Relaxed surfaces of Mn3P2O8 (P21/c)

Miller indices refer to the conventional cell with roughly a = 5.2 Å, b = 6.7 Å, c = 10.0 Å, beta = 116.3°. A slab's termination, or an adsorbate's site, needn't be the most stable one. Unless it was free, the lattice is the bulk crystal's, which may come from another functional.

A (010) slab (24 Mn, 64 O and 16 P atoms, net moment 40 μB), relaxed in r2SCAN+U with the first 58 atoms held:
104
Lattice="5.2535 0 0 -1.6555 17.8882 0 0 0 27.6502" pbc="T T F"
O 2.572 7.716 9.131
O 1.745 16.66 9.131
Mn 0 0 9.232
Mn -0.828 8.944 9.232
O 1.853 1.229 9.332
O 1.026 10.173 9.332
O 0.24 7.308 10.088
O -0.588 16.252 10.088
O -0.115 3.674 10.276
Mn 4.271 5.606 10.284
P 1.764 7.215 10.344
O -0.942 12.618 10.276
Mn 3.443 14.551 10.284
P 0.936 16.159 10.344
O 2.155 5.755 10.628
O 1.327 14.699 10.628
O -0.058 1.283 11.178
O -0.886 10.227 11.178
Mn 2.058 1.134 11.522
P 4.805 2.743 11.461
O 2.098 8.146 11.53
Mn 1.23 10.079 11.522
P 3.977 11.687 11.461
O 1.271 17.09 11.53
O 3.28 2.836 11.718
O 2.453 11.78 11.718
O 4.066 5.701 12.473
O 3.238 14.645 12.473
Mn 2.213 4.472 12.574
Mn 1.385 13.416 12.574
O 0.36 3.244 12.675
O -0.468 12.188 12.675
O 1.145 6.108 13.431
O 0.318 15.052 13.431
O 2.327 0.798 13.618
Mn 2.368 7.81 13.626
O 1.5 9.742 13.618
Mn 1.54 16.754 13.626
P -0.379 6.201 13.687
P -1.207 15.145 13.687
O 4.484 7.661 13.971
O 3.656 16.605 13.971
O 2.271 3.189 14.52
O 1.443 12.133 14.52
P 2.662 1.729 14.804
P 1.834 10.673 14.804
Mn 0.155 3.338 14.865
O 4.54 5.27 14.872
Mn -0.673 12.282 14.865
O 3.713 14.214 14.872
O 4.186 1.636 15.06
O 3.358 10.58 15.06
O 2.572 7.716 15.816
O 1.745 16.66 15.816
Mn 0 0 15.917
Mn -0.828 8.944 15.917
O 1.853 1.229 16.017
O 1.026 10.173 16.017
O 3.434 14.354 5.651
O 3.271 6.415 6.2
O 0.5 5.751 6.349
Mn 1.875 13.467 6.53
O 0.436 14.985 6.693
O 2.316 0.606 6.949
Mn 1.721 7.408 6.934
O 1.628 9.542 6.89
P -1.118 14.996 6.855
P 4.515 6.296 7.043
Mn 1.558 16.794 7.03
O 3.631 16.406 7.126
O 2.04 3.024 7.63
O -0.341 7.717 7.573
O 1.285 11.927 7.595
P 2.595 1.675 8.033
P 1.83 10.466 8.034
Mn 0.13 3.558 8.081
O 3.746 14.045 8.056
O 4.275 5.295 8.249
O 4.145 1.692 8.29
O 3.326 10.655 8.373
Mn -0.589 12.136 8.369
Mn 4.184 5.754 16.778
O 0.272 7.234 16.776
O -0.658 12.594 16.897
O -0.546 16.195 16.86
O -0.148 3.846 17.092
P 1.767 7.426 17.116
Mn 3.47 14.325 17.072
P 1.004 16.214 17.116
O 1.561 14.866 17.52
O 2.315 5.966 17.559
O 3.94 10.175 17.576
O -0.031 1.487 18.026
Mn 2.041 1.097 18.118
P -0.913 11.596 18.102
Mn 1.873 10.49 18.205
O 1.282 17.284 18.199
P 4.716 2.897 18.294
O 1.967 8.354 18.256
O 3.161 2.906 18.455
Mn 1.722 4.425 18.621
O 3.095 12.153 18.779
O 0.323 11.473 18.956
O 0.161 3.542 19.498

A (010) slab with O added as an adsorbate (24 Mn, 65 O and 16 P atoms, net moment 41 μB), relaxed in r2SCAN+U with the first 29 atoms held:
105
Lattice="5.2535 0 0 -1.6555 17.8882 0 0 0 27.6502" pbc="T T F"
O 3.434 14.354 5.652
O 3.271 6.415 6.201
O 0.5 5.751 6.349
Mn 1.875 13.467 6.53
O 0.436 14.985 6.694
O 2.316 0.606 6.95
Mn 1.721 7.408 6.934
O 1.628 9.542 6.891
P -1.118 14.996 6.856
P 4.515 6.296 7.044
Mn 1.558 16.794 7.031
O 3.631 16.406 7.127
O 2.04 3.024 7.631
O -0.341 7.717 7.573
O 1.285 11.927 7.596
P 2.595 1.675 8.034
P 1.83 10.466 8.034
Mn 0.13 3.558 8.082
O 3.746 14.045 8.057
O 4.275 5.295 8.249
O 4.145 1.692 8.29
O 3.326 10.655 8.374
Mn -0.589 12.136 8.369
O 2.572 7.716 9.131
O 1.745 16.66 9.131
Mn 0 0 9.232
Mn -0.828 8.944 9.232
O 1.853 1.229 9.333
O 1.026 10.173 9.333
O -0.6 16.179 9.975
O -0.065 3.685 10.258
Mn 4.3 5.644 10.278
O 0.272 7.383 10.267
O -0.965 12.63 10.331
Mn 3.433 14.541 10.328
P 0.915 16.125 10.318
P 1.807 7.242 10.388
O 1.331 14.665 10.562
O 2.16 5.772 10.665
O -0.089 1.27 11.139
O -0.84 10.242 11.187
P 4.813 2.75 11.421
Mn 2.069 1.176 11.451
P 3.987 11.673 11.523
O 1.18 17.041 11.52
O 2.243 8.173 11.557
Mn 1.239 10.01 11.58
O 3.287 2.866 11.672
O 2.461 11.729 11.77
O 4.103 5.724 12.429
Mn 2.191 4.479 12.513
O 3.222 14.601 12.476
O 0.36 3.205 12.663
O -0.46 12.189 12.719
Mn 1.431 13.339 12.726
O 1.171 6.147 13.434
O 0.31 15.002 13.427
O 2.342 0.827 13.57
Mn 1.488 16.752 13.627
P -0.36 6.19 13.654
Mn 2.404 7.81 13.665
O 1.404 9.666 13.692
P -1.212 15.086 13.696
O 4.458 7.62 14.036
O 3.652 16.554 13.955
O 2.275 3.226 14.487
O 1.469 12.078 14.544
P 2.619 1.753 14.772
O 4.554 5.207 14.79
P 1.875 10.614 14.83
Mn 0.133 3.272 14.92
O 3.414 10.499 14.885
Mn -0.649 12.218 14.934
O 3.698 14.158 14.874
O 4.109 1.614 15.163
O 1.68 16.799 15.744
Mn -1.64 17.746 15.819
O 1.668 1.314 15.925
Mn -0.702 8.922 15.975
O 2.731 7.568 16.131
O 1.169 10.157 16.116
Mn 4.098 5.739 16.735
O 0.321 7.188 16.816
O -0.54 16.169 16.799
O 4.89 3.823 16.968
O -0.806 12.586 16.994
Mn 3.506 14.437 17.025
P 1.001 16.328 17.075
P 1.771 7.314 17.337
O 3.903 10.145 17.54
O 1.623 14.997 17.468
O 2.279 5.911 17.852
Mn 2.108 1.356 18.064
P -0.905 11.522 18.147
O 1.204 17.416 18.12
O 0.075 1.653 18.193
P 4.781 3.07 18.325
Mn 1.987 10.355 18.328
O 1.841 8.354 18.421
O 3.248 3.014 18.682
O 0.411 11.366 18.864
O 3.151 11.895 19.014
O 0.3 3.89 19.355
Mn 2.089 4.641 19.39
O 3.027 5.207 20.597

A (010) slab with O added as an adsorbate (24 Mn, 65 O and 16 P atoms, net moment 41.1 μB), relaxed in r2SCAN+U with the first 29 atoms held:
105
Lattice="5.2535 0 0 -1.6555 17.8882 0 0 0 27.6502" pbc="T T F"
O 3.434 14.354 5.652
O 3.271 6.415 6.201
O 0.5 5.751 6.349
Mn 1.875 13.467 6.53
O 0.436 14.985 6.694
O 2.316 0.606 6.95
Mn 1.721 7.408 6.934
O 1.628 9.542 6.891
P -1.118 14.996 6.856
P 4.515 6.296 7.044
Mn 1.558 16.794 7.031
O 3.631 16.406 7.127
O 2.04 3.024 7.631
O -0.341 7.717 7.573
O 1.285 11.927 7.596
P 2.595 1.675 8.034
P 1.83 10.466 8.034
Mn 0.13 3.558 8.082
O 3.746 14.045 8.057
O 4.275 5.295 8.249
O 4.145 1.692 8.29
O 3.326 10.655 8.374
Mn -0.589 12.136 8.369
O 2.572 7.716 9.131
O 1.745 16.66 9.131
Mn 0 0 9.232
Mn -0.828 8.944 9.232
O 1.853 1.229 9.333
O 1.026 10.173 9.333
O -0.604 16.18 9.969
O -0.07 3.684 10.262
Mn 4.294 5.645 10.276
O 0.269 7.385 10.267
O -0.975 12.631 10.329
Mn 3.426 14.542 10.326
P 0.911 16.122 10.314
P 1.803 7.24 10.386
O 1.322 14.661 10.555
O 2.15 5.768 10.658
O -0.095 1.268 11.138
O -0.846 10.243 11.184
Mn 2.064 1.167 11.45
P 4.803 2.746 11.42
P 3.977 11.673 11.519
O 1.175 17.035 11.518
O 2.241 8.167 11.557
Mn 1.234 10.006 11.575
O 3.276 2.861 11.669
O 2.452 11.727 11.769
O 4.086 5.715 12.426
Mn 2.173 4.472 12.503
O 3.203 14.605 12.473
O 0.343 3.2 12.668
O -0.471 12.193 12.714
Mn 1.42 13.338 12.726
O 1.152 6.136 13.432
O 0.288 14.998 13.43
O 2.335 0.825 13.566
Mn 1.469 16.745 13.625
P -0.378 6.181 13.65
Mn 2.383 7.802 13.667
O 1.381 9.658 13.686
P -1.234 15.083 13.698
O 4.438 7.607 14.037
O 3.629 16.549 13.965
O 2.248 3.215 14.497
O 1.456 12.07 14.541
P 2.592 1.742 14.778
O 4.534 5.193 14.785
P 1.857 10.605 14.823
Mn 0.106 3.257 14.914
O 3.396 10.485 14.873
Mn -0.666 12.212 14.915
O 3.669 14.149 14.869
O 4.078 1.607 15.188
O 1.637 16.781 15.745
Mn 3.569 17.727 15.836
O 1.63 1.294 15.918
Mn -0.733 8.923 15.975
O 2.694 7.547 16.12
O 1.155 10.145 16.109
Mn 4.055 5.736 16.713
O 0.28 7.185 16.818
O -0.583 16.146 16.807
O 4.877 3.832 16.983
O -0.82 12.571 16.965
Mn 3.464 14.398 17.025
P 0.96 16.297 17.072
P 1.734 7.308 17.328
O 3.885 10.139 17.537
O 1.581 14.963 17.455
O 2.227 5.889 17.828
Mn 2.031 1.298 18.056
P -0.937 11.522 18.134
O 1.17 17.378 18.127
O -0.001 1.622 18.167
P 4.699 3.036 18.307
Mn 1.942 10.357 18.313
O 1.827 8.334 18.418
O 3.158 2.983 18.608
O 0.37 11.383 18.868
O 3.111 11.925 18.971
Mn 1.927 4.591 19.304
O 0.166 3.823 19.404
O 2.686 5.072 20.645

A (010) slab with O added as an adsorbate (24 Mn, 65 O and 16 P atoms, net moment 40 μB), relaxed in r2SCAN+U with the first 29 atoms held:
105
Lattice="5.2535 0 0 -1.6555 17.8882 0 0 0 27.6502" pbc="T T F"
O 3.434 14.354 5.652
O 3.271 6.415 6.201
O 0.5 5.751 6.349
Mn 1.875 13.467 6.53
O 0.436 14.985 6.694
O 2.316 0.606 6.95
Mn 1.721 7.408 6.934
O 1.628 9.542 6.891
P -1.118 14.996 6.856
P 4.515 6.296 7.044
Mn 1.558 16.794 7.031
O 3.631 16.406 7.127
O 2.04 3.024 7.631
O -0.341 7.717 7.573
O 1.285 11.927 7.596
P 2.595 1.675 8.034
P 1.83 10.466 8.034
Mn 0.13 3.558 8.082
O 3.746 14.045 8.057
O 4.275 5.295 8.249
O 4.145 1.692 8.29
O 3.326 10.655 8.374
Mn -0.589 12.136 8.369
O 2.572 7.716 9.131
O 1.745 16.66 9.131
Mn 0 0 9.232
Mn -0.828 8.944 9.232
O 1.853 1.229 9.333
O 1.026 10.173 9.333
O -0.594 16.188 9.977
O -0.125 3.667 10.209
Mn 4.304 5.643 10.29
O 0.275 7.376 10.264
O -0.973 12.636 10.314
Mn 3.438 14.555 10.314
P 0.918 16.138 10.33
P 1.809 7.246 10.395
O 1.327 14.67 10.574
O 2.175 5.779 10.677
O -0.111 1.244 11.091
O -0.832 10.248 11.182
P 4.796 2.72 11.37
Mn 2.037 1.153 11.479
P 3.995 11.681 11.511
O 1.183 17.041 11.539
O 2.236 8.181 11.565
Mn 1.241 10.018 11.605
O 3.286 2.827 11.695
O 2.475 11.735 11.775
O 3.235 14.598 12.448
Mn 2.231 4.473 12.534
O 4.151 5.65 12.452
O 0.398 3.184 12.571
Mn 1.419 13.414 12.641
O -0.419 12.207 12.681
O 1.214 6.12 13.44
O 0.275 15.038 13.467
O 2.107 0.786 13.613
P -0.321 6.192 13.659
Mn 2.432 7.797 13.694
O 1.428 9.695 13.738
P -1.258 15.099 13.7
Mn 1.426 16.793 13.73
O 4.537 7.665 13.885
O 3.547 16.532 13.996
O 2.213 3.201 14.475
O 1.52 12.137 14.497
Mn 0.022 3.28 14.675
P 2.554 1.727 14.76
O 3.496 10.587 14.814
P 1.96 10.693 14.803
O 3.648 14.12 14.844
O 4.084 1.557 14.901
O 4.572 5.296 14.854
Mn -0.567 12.291 14.878
Mn -0.535 8.936 15.744
O 2.892 7.814 15.934
O 1.628 16.798 15.885
O 1.761 1.305 16.029
Mn 3.534 17.826 15.973
O 1.297 10.279 16.137
O 0.562 7.279 16.556
O -0.184 3.571 16.734
O -0.635 16.064 16.734
Mn 4.6 5.656 17.016
O -0.719 12.58 16.993
Mn 3.397 14.401 16.954
P 1.992 7.406 17.115
P 0.875 16.224 17.131
O 3.982 10.113 17.437
O 1.511 14.874 17.463
O 4.564 1.225 17.646
O 2.577 6.006 17.576
P 4.797 2.702 17.97
Mn 2.369 1.273 18.101
P -0.77 11.464 18.069
Mn 2.163 10.34 18.167
O 2.007 8.388 18.274
O 0.922 17.201 18.297
O 3.475 3.192 18.632
Mn 1.791 4.5 18.58
O 0.856 2.76 18.828
O 0.337 5.373 18.771
O 0.553 11.229 18.766
O 3.273 11.758 18.979

A (010) slab with O added as an adsorbate (24 Mn, 65 O and 16 P atoms, net moment 40 μB), relaxed in r2SCAN+U with the first 29 atoms held:
105
Lattice="5.2535 0 0 -1.6555 17.8882 0 0 0 27.6502" pbc="T T F"
O 3.434 14.354 5.652
O 3.271 6.415 6.201
O 0.5 5.751 6.349
Mn 1.875 13.467 6.53
O 0.436 14.985 6.694
O 2.316 0.606 6.95
Mn 1.721 7.408 6.934
O 1.628 9.542 6.891
P -1.118 14.996 6.856
P 4.515 6.296 7.044
Mn 1.558 16.794 7.031
O 3.631 16.406 7.127
O 2.04 3.024 7.631
O -0.341 7.717 7.573
O 1.285 11.927 7.596
P 2.595 1.675 8.034
P 1.83 10.466 8.034
Mn 0.13 3.558 8.082
O 3.746 14.045 8.057
O 4.275 5.295 8.249
O 4.145 1.692 8.29
O 3.326 10.655 8.374
Mn -0.589 12.136 8.369
O 2.572 7.716 9.131
O 1.745 16.66 9.131
Mn 0 0 9.232
Mn -0.828 8.944 9.232
O 1.853 1.229 9.333
O 1.026 10.173 9.333
O -0.585 16.184 9.989
O -0.085 3.689 10.241
Mn 4.28 5.627 10.304
O 0.254 7.36 10.257
O -0.951 12.63 10.327
Mn 3.453 14.55 10.332
P 0.931 16.13 10.333
P 1.79 7.244 10.376
O 1.348 14.666 10.577
O 2.162 5.785 10.675
O -0.088 1.269 11.123
O -0.838 10.236 11.18
P 4.803 2.743 11.4
Mn 2.065 1.154 11.47
O 2.208 8.205 11.532
P 4.006 11.672 11.518
O 1.209 17.036 11.535
Mn 1.238 10.054 11.592
O 3.283 2.853 11.663
O 2.485 11.738 11.782
Mn 2.171 4.467 12.54
O 4.007 5.664 12.533
O 3.285 14.583 12.473
O 0.367 3.215 12.625
O -0.409 12.171 12.701
Mn 1.46 13.391 12.689
O 1.072 6.184 13.397
O 0.352 15.019 13.453
O 2.292 0.798 13.58
Mn 2.315 7.793 13.582
P -0.44 6.173 13.738
O 1.403 9.68 13.745
P -1.176 15.089 13.706
Mn 1.53 16.777 13.703
O 3.657 16.529 13.993
O 4.308 7.604 14.066
O 2.312 3.199 14.453
O 1.528 12.109 14.522
P 2.684 1.733 14.749
Mn 0.152 3.277 14.805
P 1.924 10.653 14.844
O 4.599 5.231 14.924
O 3.46 10.504 14.889
Mn -0.586 12.215 14.9
O 3.747 14.116 14.863
O 4.205 1.575 14.977
O 1.754 16.77 15.843
Mn -0.662 8.857 15.915
O 1.876 1.294 15.988
Mn -1.614 17.84 16.014
O 1.237 10.261 16.164
O 0.786 7.418 16.276
O 3.247 7.337 16.743
O -0.502 16.102 16.79
O -0.167 3.565 16.865
O -0.784 12.515 17.014
Mn 3.523 14.429 16.966
Mn -0.529 5.734 17.057
P 1.026 16.238 17.12
P 1.858 7.315 17.386
O 3.842 10.069 17.538
O 1.628 14.875 17.461
O 0.034 1.195 17.833
O 1.51 5.927 18.021
Mn 2.211 1.237 18.149
P -0.207 2.69 18.122
P -0.896 11.438 18.122
O 1.187 17.249 18.246
Mn 2.026 10.325 18.261
O 1.659 8.438 18.411
O 3.597 2.761 18.731
Mn 2.506 4.447 18.79
O 3.936 5.372 18.844
O 0.414 11.205 18.845
O 0.959 3.123 19.041
O 3.136 11.782 18.996

A (010) slab with O2H added as an adsorbate (1 H, 24 Mn, 66 O and 16 P atoms, net moment 40 μB), relaxed in r2SCAN+U with the first 29 atoms held:
107
Lattice="5.2535 0 0 -1.6555 17.8882 0 0 0 27.6502" pbc="T T F"
O 3.434 14.354 5.652
O 3.271 6.415 6.201
O 0.5 5.751 6.349
Mn 1.875 13.467 6.53
O 0.436 14.985 6.694
O 2.316 0.606 6.95
Mn 1.721 7.408 6.934
O 1.628 9.542 6.891
P -1.118 14.996 6.856
P 4.515 6.296 7.044
Mn 1.558 16.794 7.031
O 3.631 16.406 7.127
O 2.04 3.024 7.631
O -0.341 7.717 7.573
O 1.285 11.927 7.596
P 2.595 1.675 8.034
P 1.83 10.466 8.034
Mn 0.13 3.558 8.082
O 3.746 14.045 8.057
O 4.275 5.295 8.249
O 4.145 1.692 8.29
O 3.326 10.655 8.374
Mn -0.589 12.136 8.369
O 2.572 7.716 9.131
O 1.745 16.66 9.131
Mn 0 0 9.232
Mn -0.828 8.944 9.232
O 1.853 1.229 9.333
O 1.026 10.173 9.333
O -0.601 16.179 9.971
O -0.066 3.681 10.259
Mn 4.3 5.643 10.278
O 0.272 7.384 10.266
O -0.965 12.632 10.328
Mn 3.431 14.541 10.323
P 0.913 16.124 10.316
P 1.807 7.24 10.389
O 1.328 14.663 10.56
O 2.157 5.769 10.661
O -0.093 1.265 11.136
O -0.838 10.243 11.186
P 4.809 2.745 11.42
Mn 2.064 1.173 11.451
P 3.986 11.673 11.519
O 1.179 17.039 11.518
O 2.243 8.166 11.562
Mn 1.241 10.004 11.581
O 3.283 2.862 11.671
O 2.46 11.728 11.764
O 4.105 5.714 12.423
Mn 2.187 4.473 12.51
O 3.218 14.604 12.471
O 0.354 3.197 12.664
O -0.461 12.194 12.713
Mn 1.427 13.343 12.707
O 1.171 6.136 13.434
O 0.305 15.002 13.42
O 2.338 0.823 13.566
P -0.361 6.185 13.647
Mn 1.486 16.75 13.62
Mn 2.396 7.803 13.688
O 1.401 9.67 13.696
P -1.216 15.088 13.691
O 4.463 7.617 14.021
O 3.648 16.555 13.953
O 2.259 3.215 14.494
O 1.479 12.09 14.528
P 2.604 1.743 14.775
O 4.545 5.206 14.785
P 1.883 10.628 14.82
Mn 0.114 3.266 14.923
O 3.421 10.508 14.874
Mn -0.638 12.226 14.918
O 3.693 14.16 14.869
O 4.091 1.605 15.178
O 1.669 16.782 15.737
Mn 3.598 17.734 15.813
O 1.647 1.292 15.919
Mn -0.691 8.925 15.959
O 2.73 7.603 16.101
O 1.177 10.185 16.113
Mn 4.109 5.744 16.729
O 0.334 7.193 16.801
O -0.55 16.163 16.806
O 4.882 3.823 16.971
O -0.785 12.589 16.977
Mn 3.496 14.426 17.017
P 0.993 16.315 17.07
P 1.787 7.329 17.32
O 3.912 10.151 17.527
O 1.613 14.982 17.463
O 2.314 5.946 17.845
Mn 2.081 1.334 18.051
P -0.902 11.529 18.132
O 1.209 17.403 18.114
O 0.074 1.684 18.242
P 4.743 3.09 18.339
Mn 1.979 10.379 18.275
O 1.846 8.377 18.401
O 3.198 2.994 18.645
O 0.404 11.374 18.868
O 3.143 11.917 18.977
O 0.154 3.951 19.402
Mn 2.077 4.603 19.418
O 2.696 4.827 21.228
O 1.689 5.854 21.196
H 0.948 5.45 21.682

A (010) slab with O2H added as an adsorbate (1 H, 24 Mn, 66 O and 16 P atoms, net moment 39 μB), relaxed in r2SCAN+U with the first 29 atoms held:
107
Lattice="5.2535 0 0 -1.6555 17.8882 0 0 0 27.6502" pbc="T T F"
O 3.434 14.354 5.652
O 3.271 6.415 6.201
O 0.5 5.751 6.349
Mn 1.875 13.467 6.53
O 0.436 14.985 6.694
O 2.316 0.606 6.95
Mn 1.721 7.408 6.934
O 1.628 9.542 6.891
P -1.118 14.996 6.856
P 4.515 6.296 7.044
Mn 1.558 16.794 7.031
O 3.631 16.406 7.127
O 2.04 3.024 7.631
O -0.341 7.717 7.573
O 1.285 11.927 7.596
P 2.595 1.675 8.034
P 1.83 10.466 8.034
Mn 0.13 3.558 8.082
O 3.746 14.045 8.057
O 4.275 5.295 8.249
O 4.145 1.692 8.29
O 3.326 10.655 8.374
Mn -0.589 12.136 8.369
O 2.572 7.716 9.131
O 1.745 16.66 9.131
Mn 0 0 9.232
Mn -0.828 8.944 9.232
O 1.853 1.229 9.333
O 1.026 10.173 9.333
O -0.591 16.183 9.979
O -0.067 3.678 10.234
Mn 4.298 5.628 10.293
O 0.265 7.37 10.256
O -0.975 12.633 10.319
Mn 3.443 14.554 10.33
P 0.923 16.129 10.328
P 1.801 7.24 10.388
O 1.335 14.662 10.57
O 2.164 5.774 10.662
O -0.086 1.256 11.113
O -0.849 10.243 11.175
P 4.816 2.734 11.393
Mn 2.068 1.156 11.462
P 3.982 11.676 11.511
O 1.196 17.031 11.533
O 3.293 2.847 11.646
O 2.219 8.177 11.56
Mn 1.231 10.021 11.583
O 2.46 11.735 11.77
Mn 2.201 4.454 12.513
O 4.086 5.652 12.452
O 3.249 14.602 12.472
O 0.375 3.194 12.623
O -0.445 12.192 12.693
Mn 1.423 13.397 12.662
O 1.146 6.107 13.429
O 0.315 15.027 13.453
O 2.309 0.82 13.567
P -0.383 6.161 13.665
Mn 2.343 7.788 13.677
O 1.351 9.7 13.711
P -1.212 15.108 13.704
Mn 1.495 16.781 13.702
O 4.447 7.619 13.946
O 3.628 16.552 13.986
O 2.306 3.23 14.437
O 1.467 12.134 14.514
P 2.672 1.762 14.739
Mn 0.174 3.291 14.836
O 4.541 5.233 14.847
O 3.403 10.553 14.835
P 1.865 10.673 14.803
Mn -0.637 12.254 14.885
O 3.697 14.145 14.866
O 4.188 1.621 14.997
Mn -0.727 8.894 15.759
O 1.712 16.801 15.838
O 2.609 7.749 15.902
O 1.825 1.335 15.955
Mn -1.652 17.854 15.995
O 1.17 10.256 16.119
O 0.253 7.255 16.675
O -0.539 16.117 16.78
O -0.211 3.668 16.929
Mn 4.237 5.602 16.911
O -0.805 12.527 17.015
Mn 3.49 14.449 16.975
P 1.737 7.334 17.109
P 0.985 16.28 17.122
O 3.839 10.058 17.444
O 2.221 5.922 17.535
O 1.607 14.93 17.484
O -0.058 1.24 17.763
Mn 2.101 1.297 18.129
P 4.903 2.705 18.141
P -0.905 11.407 18.082
Mn 2.016 10.287 18.16
O 1.114 17.311 18.232
O 1.828 8.332 18.267
O 3.445 2.82 18.639
O 0.405 11.141 18.796
O 3.131 11.705 18.978
O 4.638 5.882 19.13
O 0.733 3.078 19.166
Mn 2.152 4.538 19.215
H -0.512 6.819 19.352
O 3.622 5.484 20.126

A (010) slab with O2H added as an adsorbate (1 H, 24 Mn, 66 O and 16 P atoms, net moment 40.4 μB), relaxed in r2SCAN+U with the first 29 atoms held:
107
Lattice="5.2535 0 0 -1.6555 17.8882 0 0 0 27.6502" pbc="T T F"
O 3.434 14.354 5.652
O 3.271 6.415 6.201
O 0.5 5.751 6.349
Mn 1.875 13.467 6.53
O 0.436 14.985 6.694
O 2.316 0.606 6.95
Mn 1.721 7.408 6.934
O 1.628 9.542 6.891
P -1.118 14.996 6.856
P 4.515 6.296 7.044
Mn 1.558 16.794 7.031
O 3.631 16.406 7.127
O 2.04 3.024 7.631
O -0.341 7.717 7.573
O 1.285 11.927 7.596
P 2.595 1.675 8.034
P 1.83 10.466 8.034
Mn 0.13 3.558 8.082
O 3.746 14.045 8.057
O 4.275 5.295 8.249
O 4.145 1.692 8.29
O 3.326 10.655 8.374
Mn -0.589 12.136 8.369
O 2.572 7.716 9.131
O 1.745 16.66 9.131
Mn 0 0 9.232
Mn -0.828 8.944 9.232
O 1.853 1.229 9.333
O 1.026 10.173 9.333
O -0.603 16.179 9.97
O -0.06 3.683 10.267
Mn 4.301 5.645 10.274
O 0.272 7.384 10.269
O -0.964 12.63 10.33
Mn 3.429 14.538 10.325
P 0.911 16.123 10.315
P 1.807 7.241 10.387
O 1.328 14.665 10.56
O 2.158 5.769 10.663
O -0.089 1.267 11.144
O -0.84 10.242 11.186
P 4.814 2.747 11.427
Mn 2.07 1.176 11.453
P 3.985 11.672 11.521
O 1.173 17.042 11.516
O 2.246 8.168 11.558
Mn 1.239 10.006 11.577
O 3.287 2.864 11.676
O 2.459 11.727 11.763
O 4.106 5.713 12.424
Mn 2.186 4.479 12.504
O 3.215 14.599 12.473
O 0.359 3.196 12.673
O -0.466 12.19 12.718
Mn 1.43 13.329 12.727
O 1.169 6.141 13.438
O 0.306 14.994 13.417
O 2.371 0.833 13.58
Mn 1.486 16.741 13.609
P -0.363 6.182 13.65
Mn 2.4 7.811 13.666
O 1.4 9.663 13.688
P -1.215 15.081 13.69
O 3.658 16.555 13.938
O 4.448 7.604 14.042
O 2.27 3.224 14.506
O 1.472 12.075 14.537
P 2.614 1.752 14.793
O 4.548 5.191 14.783
P 1.873 10.611 14.825
Mn 0.134 3.267 14.931
O 3.411 10.491 14.881
Mn -0.652 12.218 14.931
O 3.689 14.168 14.875
O 4.094 1.625 15.232
O 1.67 16.794 15.717
Mn -1.638 17.71 15.78
O 1.637 1.308 15.926
Mn -0.715 8.95 16.013
O 1.166 10.155 16.111
O 2.73 7.56 16.153
Mn 4.074 5.772 16.7
O 0.313 7.202 16.832
O -0.536 16.179 16.813
O -0.291 3.89 17.008
O -0.77 12.597 16.968
Mn 3.512 14.415 17.048
P 1.01 16.335 17.061
P 1.763 7.318 17.358
O 1.635 15.012 17.466
O 3.909 10.172 17.554
O 2.257 5.903 17.867
Mn 2.133 1.371 18.047
O 1.244 17.441 18.087
P -0.925 11.56 18.152
Mn 1.931 10.389 18.323
O 0.161 1.8 18.359
P 4.768 3.17 18.364
O 1.851 8.341 18.452
O 3.23 3.065 18.634
O 0.365 11.422 18.913
O 3.114 11.991 18.955
O 0.127 4.09 19.457
Mn 2.025 4.695 19.455
H 4.269 4.796 20.556
O 3.473 5.346 20.797
O 2.509 4.399 21.258

A (010) slab with OH added as an adsorbate (1 H, 24 Mn, 65 O and 16 P atoms, net moment 39 μB), relaxed in r2SCAN+U with the first 29 atoms held:
106
Lattice="5.2535 0 0 -1.6555 17.8882 0 0 0 27.6502" pbc="T T F"
O 3.434 14.354 5.652
O 3.271 6.415 6.201
O 0.5 5.751 6.349
Mn 1.875 13.467 6.53
O 0.436 14.985 6.694
O 2.316 0.606 6.95
Mn 1.721 7.408 6.934
O 1.628 9.542 6.891
P -1.118 14.996 6.856
P 4.515 6.296 7.044
Mn 1.558 16.794 7.031
O 3.631 16.406 7.127
O 2.04 3.024 7.631
O -0.341 7.717 7.573
O 1.285 11.927 7.596
P 2.595 1.675 8.034
P 1.83 10.466 8.034
Mn 0.13 3.558 8.082
O 3.746 14.045 8.057
O 4.275 5.295 8.249
O 4.145 1.692 8.29
O 3.326 10.655 8.374
Mn -0.589 12.136 8.369
O 2.572 7.716 9.131
O 1.745 16.66 9.131
Mn 0 0 9.232
Mn -0.828 8.944 9.232
O 1.853 1.229 9.333
O 1.026 10.173 9.333
O -0.606 16.182 9.971
O -0.099 3.674 10.274
Mn 4.302 5.657 10.256
O 0.274 7.389 10.276
O -0.966 12.633 10.319
Mn 3.428 14.541 10.328
P 0.908 16.128 10.314
P 1.807 7.242 10.384
O 1.323 14.67 10.563
O 2.151 5.764 10.652
O -0.088 1.261 11.156
O -0.841 10.234 11.171
P 4.813 2.738 11.442
Mn 2.058 1.166 11.494
P 3.981 11.665 11.498
O 1.167 17.047 11.52
O 2.252 8.154 11.564
Mn 1.24 9.996 11.575
O 2.457 11.721 11.739
O 3.295 2.84 11.755
Mn 2.175 4.502 12.445
O 4.129 5.682 12.401
O 3.191 14.601 12.475
O 0.396 3.192 12.666
O -0.46 12.182 12.689
Mn 1.428 13.339 12.7
O 1.183 6.112 13.45
O 0.269 14.971 13.426
P -0.357 6.172 13.63
Mn 1.454 16.706 13.612
O 2.284 0.78 13.666
Mn 2.418 7.801 13.677
O 1.442 9.651 13.685
P -1.251 15.067 13.713
O 4.47 7.597 14.002
O 3.63 16.545 13.958
O 1.52 12.067 14.482
O 2.183 3.12 14.68
O 4.521 5.193 14.769
P 1.915 10.616 14.806
Mn -0.629 12.247 14.839
P 2.582 1.657 14.9
Mn 0.066 3.246 14.874
O 3.454 10.495 14.888
O 3.64 14.156 14.888
O 4.094 1.561 15.226
O 1.626 16.661 15.708
Mn 3.545 17.628 15.838
O 1.699 1.107 16.074
O 2.814 7.634 16.148
Mn -0.681 9.045 16.09
O 1.219 10.172 16.103
Mn 4.157 5.834 16.686
O 0.397 7.259 16.843
O -0.402 12.623 16.816
O -0.571 16.107 16.89
O -0.192 3.912 16.993
P 0.978 16.236 17.06
Mn 3.479 14.236 17.193
P 1.851 7.411 17.361
O 1.618 14.957 17.538
O 3.988 10.33 17.612
O 2.364 6.001 17.882
O -0.067 1.615 18.02
O 1.278 17.394 18.047
Mn 1.835 1.045 18.117
P -0.759 11.744 18.063
O 3.04 2.933 18.191
P 4.591 3.007 18.193
Mn 1.983 10.544 18.26
O 1.946 8.451 18.431
O 3.262 12.458 18.633
Mn 1.667 4.357 18.767
O 0.43 11.571 18.973
O -0.119 3.741 19.426
O 1.797 1.03 19.907
H 2.439 0.396 20.249
